Relaxed structures: Pnma LaGaO3(001) on F-43m GaP(110)

1 cell of LaGaO3(001) on 2 of GaP(110), with [100] along [001]; the film is strained by −1.0% and −1.1% in the plane and +0.9% along its normal. The learned potential PET-MAD placed the film on the substrate, for up to three pairs of terminations. DFT then relaxed up to 6 Å on each side of the interface, with the rest of the substrate held and the rest of the film rigid, and the same atoms of each slab alone.

The interface (34 Ga, 14 La, 42 O and 20 P atoms), relaxed in r2SCAN+rVV10:
110
Lattice="0 5.4344 0 -7.6854 0 0 0 0 51.2" pbc="T T F"
P -3.849 1.202 6.666
P -0.006 1.202 6.666
Ga -5.77 2.338 7.266
Ga -1.927 2.338 7.266
Ga -3.843 0.001 8.715
Ga -0.001 0.001 8.715
P -5.766 4.078 8.801
P -1.924 4.078 8.801
P -3.843 1.336 10.692
P -0.001 1.336 10.692
Ga -5.763 2.704 10.73
Ga -1.92 2.704 10.73
Ga -3.843 0 12.628
Ga 0 0 12.628
P -5.764 4.076 12.628
P -1.921 4.076 12.628
P -3.843 1.359 14.55
P 0 1.359 14.55
Ga -5.764 2.717 14.55
Ga -1.921 2.717 14.55
Ga -3.843 0 16.471
Ga 0 0 16.471
P -5.764 4.076 16.471
P -1.921 4.076 16.471
P -3.843 1.359 18.392
P 0 1.359 18.392
Ga -5.764 2.717 18.392
Ga -1.921 2.717 18.392
Ga -3.844 0 20.314
P -5.764 4.077 20.319
P -1.924 4.074 20.31
Ga -0.002 5.433 20.313
P -3.845 1.379 22.229
P 0 1.376 22.228
Ga -5.766 2.735 22.259
Ga -1.921 2.747 22.255
Ga -7.646 5.357 24.052
Ga -3.88 5.357 24.054
P -1.92 4.014 24.221
P -5.763 3.953 24.259
O -7.565 0.962 25.725
O -3.96 0.963 25.728
La -1.919 2.117 26.631
La -5.763 2.23 26.873
O -1.92 5.128 27.013
Ga -3.838 5.024 27.056
Ga -0.001 5.024 27.052
O -5.762 4.851 27.285
O -3.642 3.305 27.89
O -0.197 3.309 27.894
O -3.766 0.682 28.611
O -0.073 0.687 28.601
O -5.762 2.371 29.355
La -1.918 4.917 29.64
Ga -7.674 2.298 29.655
Ga -3.85 2.301 29.658
La -5.763 5.13 29.756
O -1.919 2.338 29.955
O -7.486 3.81 30.91
O -4.038 3.825 30.894
O -7.409 1.123 31.232
O -4.108 1.14 31.251
O -1.921 5.097 32.051
La -5.765 2.426 32.426
Ga -7.683 5.054 32.444
Ga -3.84 5.055 32.444
La -1.916 2.246 32.462
O -5.759 5.018 32.835
O -3.553 3.562 33.7
O -0.272 3.605 33.733
O -0.27 0.888 33.934
O -3.555 0.845 33.967
O -5.759 2.305 34.832
Ga -7.682 2.337 35.225
Ga -3.84 2.337 35.225
La -1.914 4.964 35.205
La -5.765 5.144 35.242
O -1.921 2.377 35.616
O -7.408 3.79 36.513
O -4.124 3.832 36.479
O -7.408 1.071 36.714
O -4.126 1.114 36.748
O -1.921 5.097 37.611
La -1.916 2.246 38.023
La -5.765 2.426 37.986
Ga -7.683 5.054 38.004
Ga -3.84 5.055 38.004
O -5.759 5.018 38.395
O -3.553 3.562 39.26
O -0.272 3.605 39.293
O -3.534 0.855 39.522
O -0.297 0.886 39.497
O -5.757 2.227 40.427
Ga -3.826 2.324 40.786
Ga -0.004 2.328 40.788
La -1.913 5.003 40.826
La -5.766 5.168 40.786
O -1.916 2.447 41.178
O -4.117 3.853 41.93
O -7.388 3.837 41.952
O -7.529 1.043 42.323
O -3.987 1.053 42.342
Ga -7.611 4.859 43.538
Ga -3.909 4.864 43.528
O -1.914 5.184 43.484
La -5.762 2.341 43.623
La -1.916 2.305 43.598
O -5.763 5.322 43.981
O -3.799 3.269 44.545
O -0.038 3.261 44.557

The strained slab of Pnma LaGaO3(001) alone (14 Ga, 14 La and 42 O atoms), relaxed in r2SCAN+rVV10:
70
Lattice="0 5.4344 0 -7.6854 0 0 0 0 32" pbc="T T F"
O -7.638 1.424 6.682
O -3.879 1.418 6.688
O -1.915 4.822 7.275
La -5.759 2.402 7.611
La -1.916 2.358 7.595
O -5.763 4.966 7.749
Ga -3.772 5.263 7.7
Ga -0.062 5.267 7.694
O -3.706 3.639 8.861
O -0.129 3.647 8.876
O -3.566 0.84 9.299
O -0.281 0.85 9.286
O -5.761 2.239 10.049
Ga -7.67 2.365 10.436
Ga -3.853 2.368 10.44
La -1.918 4.965 10.445
La -5.767 5.127 10.382
O -1.92 2.479 10.775
O -7.381 3.832 11.697
O -4.146 3.853 11.677
O -7.426 1.123 11.96
O -4.088 1.148 11.986
O -1.921 5.111 12.82
La -1.915 2.26 13.231
La -5.765 2.441 13.195
Ga -7.682 5.068 13.213
Ga -3.839 5.069 13.213
O -5.758 5.032 13.604
O -3.553 3.576 14.469
O -0.271 3.619 14.502
O -3.554 0.859 14.736
O -0.269 0.902 14.703
O -5.758 2.319 15.601
Ga -7.682 2.352 15.993
Ga -3.84 2.352 15.994
La -1.914 4.978 15.974
La -5.764 5.158 16.01
O -1.921 2.391 16.384
O -4.123 3.846 17.248
O -7.408 3.804 17.282
O -7.407 1.085 17.483
O -4.126 1.128 17.517
O -1.921 5.111 18.38
La -1.915 2.26 18.791
La -5.765 2.441 18.755
Ga -7.682 5.068 18.773
Ga -3.839 5.069 18.773
O -5.758 5.032 19.164
O -3.553 3.576 20.029
O -0.271 3.619 20.062
O -3.533 0.869 20.291
O -0.297 0.9 20.266
O -5.757 2.241 21.196
Ga -3.826 2.337 21.554
Ga -0.004 2.342 21.557
La -1.912 5.017 21.595
La -5.766 5.181 21.555
O -1.915 2.461 21.946
O -7.387 3.851 22.72
O -4.117 3.867 22.699
O -7.529 1.057 23.092
O -3.987 1.067 23.11
Ga -7.61 4.873 24.307
Ga -3.909 4.878 24.296
O -1.914 5.198 24.253
La -1.915 2.319 24.367
La -5.761 2.355 24.392
O -5.763 5.336 24.75
O -3.798 3.283 25.314
O -0.037 3.275 25.326

The interface (34 Ga, 14 La, 42 O and 20 P atoms), relaxed in r2SCAN+rVV10:
110
Lattice="0 5.4344 0 -7.6854 0 0 0 0 51.84" pbc="T T F"
P -3.849 1.202 6.819
P -0.006 1.202 6.819
Ga -5.77 2.338 7.419
Ga -1.927 2.338 7.419
Ga -3.843 0.001 8.869
Ga -0.001 0.001 8.869
P -5.766 4.078 8.955
P -1.924 4.078 8.955
P -3.843 1.336 10.846
P -0.001 1.336 10.846
Ga -5.763 2.704 10.883
Ga -1.92 2.704 10.883
Ga -3.843 0 12.782
Ga 0 0 12.782
P -5.764 4.076 12.782
P -1.921 4.076 12.782
P -3.843 1.359 14.703
P 0 1.359 14.703
Ga -5.764 2.717 14.703
Ga -1.921 2.717 14.703
Ga -3.843 0 16.625
Ga 0 0 16.625
P -5.764 4.076 16.625
P -1.921 4.076 16.625
P -3.843 1.359 18.546
P 0 1.359 18.546
Ga -5.764 2.717 18.546
Ga -1.921 2.717 18.546
Ga -0.003 0.005 20.464
P -5.773 4.072 20.463
P -1.913 4.066 20.476
Ga -3.84 5.423 20.47
P -3.842 1.374 22.379
P -0.004 1.354 22.43
Ga -5.741 2.731 22.401
Ga -1.946 2.739 22.433
Ga -0.004 4.995 23.943
Ga -3.84 5.421 24.249
P -5.68 3.947 24.401
P -2.014 3.966 24.448
O -3.8 0.902 25.973
O -0.071 3.108 26.552
La -5.801 2.155 27.11
O -5.867 5.088 27.214
La -1.97 2.161 27.27
Ga -3.913 5.037 27.35
Ga -0.005 4.747 27.502
O -1.905 5.006 27.552
O -4.016 3.375 28.255
O -7.587 1.092 28.521
O -3.982 0.715 28.881
O -7.548 3.903 29.165
O -1.971 2.35 29.752
Ga -3.85 2.24 30.09
Ga -0.038 2.268 30.106
La -1.943 4.964 30.096
La -5.777 5.06 30.121
O -5.758 2.256 30.398
O -0.262 0.756 31.334
O -3.647 3.689 31.416
O -3.581 0.954 31.535
O -0.266 3.427 31.736
O -5.794 4.961 32.495
La -1.953 2.197 32.87
La -5.788 2.377 32.906
Ga -3.87 5.004 32.887
Ga -0.027 5.003 32.888
O -1.946 5.04 33.278
O -7.426 1.062 34.143
O -4.144 1.019 34.176
O -4.143 3.736 34.377
O -7.427 3.778 34.411
O -1.946 2.319 35.275
La -5.787 5.094 35.649
Ga -3.869 2.286 35.668
Ga -0.027 2.286 35.668
La -1.952 4.914 35.685
O -5.794 2.247 36.059
O -0.311 0.791 36.923
O -3.595 0.834 36.956
O -0.314 3.509 37.192
O -3.595 3.553 37.158
O -5.794 4.961 38.055
La -1.953 2.197 38.43
Ga -3.87 5.004 38.448
Ga -0.027 5.003 38.448
La -5.788 2.377 38.466
O -1.946 5.04 38.839
O -4.144 1.019 39.737
O -7.426 1.062 39.704
O -4.159 3.686 39.826
O -7.471 3.808 40.02
O -1.93 2.288 40.889
Ga -3.87 2.3 41.22
Ga -0.017 2.293 41.221
La -1.942 4.989 41.227
La -5.739 5.053 41.254
O -5.803 2.314 41.563
O -0.184 0.729 42.345
O -3.639 3.789 42.383
O -3.705 1.008 42.709
O -0.228 3.511 42.98
O -5.749 5.006 43.872
La -5.819 2.236 43.993
Ga -3.84 4.714 43.999
Ga -0.095 5.182 43.978
La -1.992 2.196 44.118
O -2.029 5.098 44.358
O -7.653 1.296 45.037
O -3.944 3.109 45.032

The strained slab of Pnma LaGaO3(001) alone (14 Ga, 14 La and 42 O atoms), relaxed in r2SCAN+rVV10:
70
Lattice="0 5.4344 0 -7.6854 0 0 0 0 32" pbc="T T F"
O -3.81 1.379 6.643
O -0.085 3.242 6.655
O -5.765 4.96 7.361
La -5.774 2.309 7.537
La -1.937 2.289 7.662
Ga -7.661 4.8 7.709
Ga -3.907 5.228 7.685
O -1.959 5.003 7.794
O -7.54 1.069 8.728
O -4.017 3.521 8.821
O -4.045 0.737 9.31
O -7.561 3.856 9.36
O -1.939 2.284 10.107
Ga -3.861 2.27 10.432
Ga -0.037 2.271 10.444
La -5.789 5.013 10.45
La -1.98 4.962 10.401
O -5.797 2.277 10.741
O -0.261 0.736 11.633
O -3.63 3.681 11.773
O -3.588 0.966 11.888
O -0.277 3.448 12.033
O -5.795 4.956 12.824
La -1.953 2.192 13.2
La -5.789 2.373 13.236
Ga -3.871 4.999 13.217
Ga -0.028 4.998 13.217
O -1.947 5.035 13.608
O -4.145 1.014 14.506
O -7.427 1.057 14.473
O -4.143 3.731 14.707
O -7.428 3.774 14.741
O -1.947 2.314 15.605
Ga -3.87 2.281 15.998
Ga -0.028 2.281 15.998
La -1.953 4.909 16.015
La -5.788 5.089 15.979
O -5.794 2.242 16.389
O -3.596 0.829 17.286
O -0.312 0.786 17.253
O -3.596 3.548 17.487
O -0.314 3.505 17.522
O -5.795 4.956 18.385
La -1.953 2.192 18.76
La -5.789 2.373 18.796
Ga -3.871 4.999 18.777
Ga -0.028 4.998 18.778
O -1.947 5.035 19.169
O -7.427 1.057 20.033
O -4.145 1.014 20.066
O -4.16 3.681 20.156
O -7.472 3.803 20.349
O -1.931 2.283 21.218
Ga -3.871 2.295 21.55
Ga -0.017 2.288 21.55
La -5.739 5.048 21.583
La -1.942 4.984 21.557
O -5.804 2.31 21.893
O -0.184 0.724 22.675
O -3.64 3.784 22.712
O -3.706 1.003 23.038
O -0.229 3.506 23.31
O -5.75 5.001 24.201
La -5.82 2.232 24.323
Ga -3.841 4.709 24.329
Ga -0.095 5.178 24.308
La -1.993 2.191 24.448
O -2.03 5.093 24.688
O -7.653 1.291 25.367
O -3.945 3.104 25.362
